Relaxed structures from a DFT study of interstitial H in amorphous Ga-Zn oxide (Ga:Zn = 5:1)

They can include metastable forms and reference structures, such as a clean host or a free molecule. Learned potentials proposed many of the starting structures, and made any amorphous part.

A periodic cell (Ga60HO102Zn12, charge -1), relaxed in r2SCAN:
175
Lattice="12.8936 0 0 0 12.8936 0 0 0 12.8936" pbc="T T T"
Ga 7.452 1.373 0.232
O 0.449 4.831 0.203
O 3.524 5.598 0.15
O 3.782 11.832 0.183
O 9.295 1.076 0.259
O 11.915 2.29 0.28
O 2.149 2.809 0.326
Zn 7.212 7.576 0.345
Ga 5.31 5.093 0.445
O 1.122 0.053 0.496
O 0.279 7.424 0.508
Ga 12.337 9.339 0.628
O 3.503 8.856 0.698
Zn 10.134 12.239 0.694
Ga 2.232 4.552 0.885
O 11.626 11.092 0.963
O 8.002 9.28 1.105
O 10.771 8.375 1.189
O 5.934 6.627 1.338
Ga 5.034 12.494 1.345
O 5.422 3.635 1.431
O 10.938 5.807 1.424
O 8.318 4.09 1.491
Zn 2.345 1.23 1.592
O 0.904 10.104 1.576
Ga 12.778 6.107 1.827
Ga 0.226 11.895 1.825
O 7.206 1.423 2.068
Ga 12.162 2.147 2.112
Ga 2.523 9.426 2.114
O 6.321 11.524 2.209
O 11.559 0.407 2.329
O 1.521 5.29 2.43
O 9.134 11.839 2.402
O 3.999 0.619 2.479
Ga 6.863 3.294 2.518
Ga 9.851 4.569 2.516
Ga 8.596 10.07 2.658
O 0.995 2.086 2.803
O 11.555 3.691 2.891
Ga 10.556 7.515 2.908
Ga 5.76 6.706 3.116
Ga 7.571 12.81 3.14
H 9.017 2.41 3.181
O 3.535 10.509 3.201
O 2.06 8.059 3.252
Zn 5.412 10.194 3.302
O 12.316 7.175 3.417
O 1.099 12.303 3.522
O 9.529 6.097 3.57
Ga 2.496 6.326 3.568
O 9.773 9.015 3.641
O 9.141 3.188 3.745
O 4.201 5.832 3.737
Ga 10.47 12.718 3.692
O 5.901 8.408 3.767
Ga 4.536 0.419 4.235
O 8.979 0.728 4.251
Ga 0.833 1.04 4.341
O 7.834 10.498 4.339
O 6.567 5.833 4.493
O 6.298 12.739 4.545
Ga 0.637 8.047 4.595
Zn 2.305 10.971 4.657
O 4.573 2.159 4.816
Ga 6.307 2.975 4.84
Zn 11.884 3.331 4.779
O 0.573 9.894 4.751
O 12.005 1.313 5.005
O 10.839 11.595 5.029
Zn 8.407 6.042 5.092
O 1.599 6.488 5.146
Ga 9.159 9.461 5.415
O 3.53 12.377 5.441
Ga 9.27 2.255 5.461
Ga 4.838 5.516 5.508
Ga 6.34 8.25 5.577
O 1.807 1.872 5.77
Ga 12.057 10.469 5.752
Ga 7.057 11.496 5.845
O 8.127 7.932 5.883
O 10.335 3.709 5.96
O 5.84 10.014 6.048
O 3.151 4.557 6.139
O 7.563 2.496 6.155
Ga 3.554 2.757 6.22
O 12.857 4.251 6.206
O 5.573 4.021 6.296
O 10.833 9.138 6.255
O 5.08 7.108 6.444
Ga 1.472 5.258 6.48
O 2.952 9.847 6.526
Zn 11.309 0.236 6.65
O 0.358 8.088 6.632
O 8.55 10.664 6.776
O 8.188 5.334 6.9
O 9.661 1.14 6.952
Ga 11.305 4.626 7.175
O 10.702 6.402 7.226
O 12.392 11.519 7.244
Ga 3.698 12.782 7.229
O 6.794 12.781 7.215
Ga 4.571 9.939 7.384
Ga 1.159 1.574 7.474
Ga 11.625 7.983 7.471
Ga 1.831 8.779 7.463
O 4.037 1.656 7.626
Ga 6.918 4.202 7.578
Ga 8.013 1.245 7.722
O 1.954 12.804 7.874
Ga 8.958 6.587 7.954
O 12.355 1.298 8.107
O 2.848 7.441 8.149
O 1.062 5.515 8.242
O 4.635 11.567 8.241
Ga 4.722 6.986 8.346
Ga 8.618 10.016 8.466
O 1.838 2.841 8.626
O 5.325 8.726 8.606
Ga 0.759 11.607 8.567
O 7.333 2.77 8.708
O 6.052 5.54 8.678
O 8.741 8.218 8.766
O 1.334 9.891 8.917
O 11.586 4.257 8.991
Ga 6.383 12.185 8.951
O 11.88 8.352 9.197
O 8.145 0.251 9.417
Ga 0.562 3.987 9.353
O 7.128 10.554 9.404
Ga 2.138 6.353 9.537
O 10.045 10.758 9.531
Zn 3.433 1.988 9.557
O 9.054 5.762 9.646
Ga 12.295 1.045 9.917
O 3.929 6.108 9.939
O 5.599 0.62 9.988
Ga 6.47 2.229 10.265
O 4.852 3.173 10.255
Ga 5.278 4.935 10.272
Ga 5.81 9.413 10.324
O 0.402 12.407 10.258
Ga 10.539 4.977 10.359
Ga 10.997 9.352 10.383
Ga 9.402 12.309 10.417
Zn 8.458 7.339 10.645
O 0.067 2.595 10.684
O 1.248 5.072 10.707
Ga 1.102 9.334 10.679
O 10.677 0.786 10.757
O 1.59 7.568 10.942
O 3.049 0.588 10.963
O 5.164 10.982 11.111
O 4.342 8.602 11.176
O 11.418 6.276 11.416
O 7.154 8.67 11.471
O 2.145 10.591 11.504
Ga 4.699 12.739 11.465
O 9.922 3.777 11.589
O 9.801 8.632 11.575
O 12.408 9.572 11.591
Ga 1.735 12.393 11.729
O 7.403 2.62 11.784
O 6.26 5.302 11.777
Ga 0.348 6.331 11.841
O 8.96 11.512 12.038
Ga 10.364 2.105 12.108
Ga 3.829 10.113 12.224
Zn 3.455 7.352 12.258
Ga 8.479 9.787 12.274
Ga 0.501 3.057 12.387
Zn 8.14 4.456 12.418
O 8.66 6.434 12.534
O 5.899 0.436 12.797
Ga 10.394 6.986 12.864

A periodic cell (Ga60HO102Zn12, charge -1), relaxed in HSE06:
175
Lattice="12.8936 0 0 0 12.8936 0 0 0 12.8936" pbc="T T T"
O 9.292 1.073 0.24
Ga 7.455 1.373 0.227
O 0.456 4.835 0.189
O 3.525 5.6 0.159
O 3.805 11.825 0.177
O 11.918 2.29 0.276
O 2.139 2.818 0.331
Ga 5.311 5.102 0.449
Zn 7.223 7.585 0.353
O 1.137 0.038 0.494
O 0.278 7.428 0.493
Ga 12.326 9.346 0.619
O 3.483 8.866 0.696
Zn 10.123 12.238 0.708
Ga 2.225 4.56 0.879
O 11.627 11.095 0.952
O 8.017 9.292 1.112
O 10.781 8.361 1.188
O 5.935 6.636 1.339
Ga 5.045 12.5 1.34
O 5.432 3.654 1.44
O 10.954 5.802 1.433
O 8.329 4.085 1.497
Zn 2.344 1.234 1.594
O 0.888 10.098 1.576
Ga 12.782 6.139 1.824
Ga 0.224 11.892 1.814
O 7.206 1.422 2.06
Ga 12.156 2.139 2.105
Ga 2.503 9.421 2.11
O 6.316 11.53 2.218
O 11.56 0.401 2.324
O 1.514 5.306 2.418
O 9.132 11.849 2.419
O 4.006 0.61 2.478
Ga 6.869 3.292 2.517
Ga 9.849 4.573 2.527
Ga 8.597 10.083 2.668
O 0.984 2.082 2.802
O 11.52 3.654 2.896
Ga 10.556 7.524 2.914
Ga 5.743 6.715 3.113
Ga 7.58 12.823 3.144
H 9.027 2.435 3.227
O 3.518 10.493 3.195
O 2.047 8.057 3.251
Zn 5.394 10.191 3.284
O 12.316 7.191 3.416
O 1.086 12.304 3.514
O 9.534 6.107 3.568
Ga 2.483 6.327 3.571
O 9.77 9.021 3.638
O 4.188 5.852 3.741
Ga 10.488 12.748 3.71
O 9.111 3.225 3.776
O 5.883 8.411 3.769
Ga 4.551 0.417 4.23
O 8.994 0.765 4.233
Ga 0.821 1.035 4.332
O 7.837 10.496 4.348
O 6.555 5.836 4.478
O 6.311 12.737 4.548
Ga 0.635 8.054 4.6
Zn 2.3 10.979 4.646
O 4.576 2.152 4.816
Ga 6.305 2.974 4.846
Zn 11.873 3.323 4.786
O 0.571 9.896 4.771
O 11.992 1.3 4.986
O 10.844 11.606 5.029
Zn 8.389 6.056 5.086
O 1.592 6.492 5.146
Ga 9.153 9.452 5.414
O 3.537 12.379 5.43
Ga 9.257 2.268 5.479
Ga 4.842 5.517 5.5
Ga 6.327 8.256 5.574
O 1.79 1.859 5.767
Ga 12.048 10.474 5.755
O 8.111 7.936 5.862
Ga 7.061 11.487 5.85
O 10.347 3.69 5.989
O 3.146 4.542 6.113
O 5.843 10.011 6.062
O 7.553 2.499 6.17
Ga 3.535 2.744 6.199
O 12.854 4.27 6.191
O 10.833 9.133 6.244
O 5.574 4.029 6.292
O 5.083 7.103 6.445
Ga 1.478 5.251 6.468
O 0.361 8.089 6.637
O 2.957 9.85 6.551
Zn 11.301 0.237 6.656
O 8.549 10.644 6.78
O 8.187 5.339 6.903
O 9.65 1.136 6.951
Ga 11.317 4.633 7.176
O 10.705 6.402 7.232
Ga 3.691 12.772 7.217
O 6.813 12.772 7.22
O 12.381 11.512 7.252
Ga 4.576 9.939 7.397
Ga 1.169 1.557 7.481
Ga 11.624 7.985 7.462
Ga 1.83 8.781 7.471
O 4.006 1.648 7.61
Ga 6.919 4.2 7.574
Ga 8.014 1.243 7.734
O 1.949 12.783 7.86
Ga 8.966 6.572 7.967
O 12.367 1.285 8.109
O 1.096 5.495 8.234
O 2.848 7.447 8.156
O 4.644 11.576 8.226
Ga 4.725 6.985 8.345
Ga 8.613 10.005 8.47
O 1.829 2.823 8.636
O 5.314 8.725 8.619
Ga 0.749 11.604 8.567
O 7.334 2.77 8.709
O 6.051 5.535 8.676
O 8.723 8.206 8.759
O 1.312 9.887 8.921
Ga 6.386 12.184 8.949
O 11.602 4.268 8.99
O 11.855 8.348 9.187
O 8.151 0.246 9.422
Ga 0.571 3.987 9.352
O 7.123 10.552 9.397
Ga 2.145 6.352 9.534
O 10.036 10.749 9.535
Zn 3.442 1.991 9.555
O 9.07 5.761 9.654
Ga 12.303 1.049 9.919
O 3.933 6.103 9.926
O 5.612 0.619 9.99
O 4.861 3.177 10.244
Ga 6.473 2.231 10.263
Ga 5.282 4.937 10.27
Ga 5.818 9.412 10.331
O 0.415 12.417 10.254
Ga 10.547 4.968 10.36
Ga 10.998 9.351 10.381
Ga 9.407 12.305 10.418
O 0.067 2.599 10.686
O 1.244 5.083 10.696
Zn 8.474 7.344 10.65
Ga 1.107 9.335 10.683
O 10.686 0.781 10.753
O 1.59 7.569 10.937
O 3.061 0.585 10.967
O 5.151 10.98 11.089
O 4.371 8.597 11.205
O 11.417 6.264 11.424
O 7.168 8.681 11.476
O 2.151 10.591 11.499
Ga 4.71 12.734 11.462
O 9.925 3.763 11.577
O 9.811 8.632 11.577
O 12.41 9.573 11.583
Ga 1.748 12.393 11.724
O 7.396 2.617 11.785
O 6.252 5.292 11.779
Ga 0.346 6.332 11.833
O 8.974 11.503 12.034
Ga 10.37 2.097 12.102
Ga 3.832 10.113 12.219
Zn 3.444 7.361 12.274
Ga 8.495 9.784 12.279
Ga 0.498 3.064 12.387
Zn 8.146 4.45 12.423
O 8.667 6.436 12.54
O 5.911 0.426 12.791
Ga 10.401 6.969 12.873

A periodic cell (Ga60O102Zn12), relaxed in r2SCAN:
174
Lattice="12.8936 0 0 0 12.8936 0 0 0 12.8936" pbc="T T T"
O 0.529 4.85 0.119
O 9.333 1.06 0.199
Ga 7.494 1.25 0.196
O 11.92 2.362 0.184
O 3.58 5.566 0.195
O 3.801 11.777 0.194
O 2.148 2.79 0.296
Zn 7.27 7.578 0.349
O 0.298 7.463 0.422
O 1.121 0.022 0.473
Ga 5.357 5.107 0.54
Ga 12.331 9.315 0.59
O 3.48 8.798 0.668
Zn 10.146 12.236 0.767
Ga 2.242 4.534 0.865
O 11.615 11.035 0.944
O 8.027 9.306 1.136
O 10.774 8.298 1.204
O 8.568 3.966 1.332
O 11.12 5.734 1.282
O 6.032 6.629 1.398
Ga 5.038 12.436 1.37
Zn 2.327 1.212 1.56
O 0.905 10.069 1.559
O 5.541 3.75 1.666
Ga 12.866 6.258 1.804
Ga 0.229 11.844 1.785
O 7.202 1.409 2.04
Ga 12.129 2.092 1.984
Ga 2.528 9.394 2.084
O 11.603 0.344 2.25
Ga 7.154 3.264 2.302
Ga 10.001 4.632 2.251
O 1.528 5.304 2.401
O 6.292 11.577 2.378
O 4.011 0.637 2.463
O 9.136 11.898 2.47
Ga 8.575 10.125 2.705
O 0.93 2.131 2.757
O 11.189 3.373 2.909
Ga 10.511 7.522 2.948
Ga 5.791 6.756 3.163
O 2.06 8.015 3.216
O 3.533 10.484 3.166
Ga 7.665 12.887 3.187
O 12.297 7.196 3.404
Zn 5.396 10.195 3.427
O 9.525 5.98 3.452
O 1.134 12.309 3.47
Ga 2.547 6.295 3.559
O 9.693 8.978 3.675
Ga 10.663 0.021 3.804
O 4.259 5.832 3.783
O 5.987 8.452 3.795
O 9.151 1.019 4.147
O 7.515 3.562 4.064
Ga 4.647 0.44 4.183
Ga 0.839 1.032 4.267
O 7.893 10.561 4.415
O 6.452 0.053 4.639
Ga 0.66 8.043 4.579
Zn 2.338 10.981 4.62
Zn 11.864 3.24 4.708
O 6.586 6.124 4.694
O 0.604 9.901 4.694
O 4.666 2.218 4.777
O 11.979 1.231 4.931
Zn 8.375 5.31 4.913
O 1.583 6.439 5.096
O 10.861 11.636 5.05
Ga 6.342 2.803 5.25
O 3.635 12.384 5.375
Ga 9.17 9.468 5.478
Ga 9.28 2.132 5.609
Ga 4.858 5.511 5.585
Ga 6.442 8.065 5.593
O 1.794 1.844 5.706
O 10.193 3.732 5.716
Ga 12.092 10.459 5.706
Ga 7.1 11.492 5.917
O 5.924 9.961 6.04
O 12.763 4.224 6.092
O 3.146 4.502 6.072
O 8.207 7.957 6.133
Ga 3.502 2.709 6.17
O 10.883 9.135 6.212
O 7.637 2.337 6.402
Ga 1.433 5.183 6.388
O 5.64 4.061 6.456
O 5.046 7.101 6.529
O 3.003 9.834 6.492
O 0.403 8.098 6.586
Zn 11.293 0.088 6.742
O 8.645 10.738 6.82
O 8.222 5.265 6.885
Ga 11.189 4.647 7.027
O 9.726 1.091 7.098
O 10.7 6.434 7.088
O 12.433 11.438 7.248
Ga 3.751 12.731 7.183
Ga 4.636 9.89 7.346
O 6.84 12.749 7.314
Ga 1.187 1.498 7.436
Ga 11.668 7.974 7.432
Ga 1.877 8.773 7.435
O 4.048 1.624 7.557
Ga 8.902 6.782 7.682
Ga 6.971 4.302 7.798
O 1.993 12.742 7.794
Ga 8.063 1.203 7.919
O 12.387 1.236 8.061
O 1.046 5.466 8.138
O 2.842 7.418 8.157
O 4.652 11.525 8.217
Ga 4.709 7.001 8.42
O 1.841 2.807 8.544
Ga 8.663 10.064 8.494
O 5.347 8.724 8.635
Ga 0.814 11.559 8.552
O 11.526 4.224 8.828
O 6.075 5.611 8.818
O 8.904 8.289 8.782
O 7.373 2.812 8.854
O 1.405 9.861 8.906
Ga 6.344 12.142 9.014
Ga 0.506 3.945 9.227
O 11.95 8.34 9.157
O 7.163 10.546 9.442
Zn 3.436 1.954 9.524
O 9.039 5.822 9.47
Ga 2.097 6.299 9.474
O 8.128 0.25 9.568
O 10.096 10.782 9.564
Ga 12.317 1.006 9.879
O 5.555 0.623 9.995
O 3.876 6.083 9.979
Ga 10.49 4.999 10.194
O 0.438 12.381 10.22
Ga 6.422 2.225 10.329
O 4.808 3.171 10.259
Ga 11.02 9.315 10.337
Ga 5.859 9.392 10.344
Ga 5.228 4.932 10.352
Ga 9.439 12.288 10.49
O 0.062 2.585 10.596
O 1.177 5.029 10.593
Zn 8.501 7.334 10.565
O 10.713 0.772 10.732
Ga 1.118 9.292 10.656
O 1.603 7.519 10.91
O 3.043 0.568 10.968
O 5.137 10.964 11.058
O 4.416 8.553 11.202
O 11.409 6.239 11.326
O 9.879 3.753 11.407
O 7.219 8.647 11.476
O 2.156 10.551 11.495
Ga 4.685 12.705 11.481
O 9.857 8.602 11.579
O 12.423 9.556 11.553
Ga 1.734 12.352 11.707
O 6.253 5.247 11.838
Ga 0.331 6.305 11.766
O 7.326 2.601 11.867
Ga 10.362 2.125 12.028
O 8.979 11.493 12.095
Zn 3.448 7.296 12.209
Ga 3.838 10.063 12.209
Ga 0.536 3.097 12.279
Zn 8.163 4.444 12.271
Ga 8.542 9.758 12.301
O 8.69 6.398 12.514
O 5.939 0.323 12.805
Ga 10.427 6.972 12.796
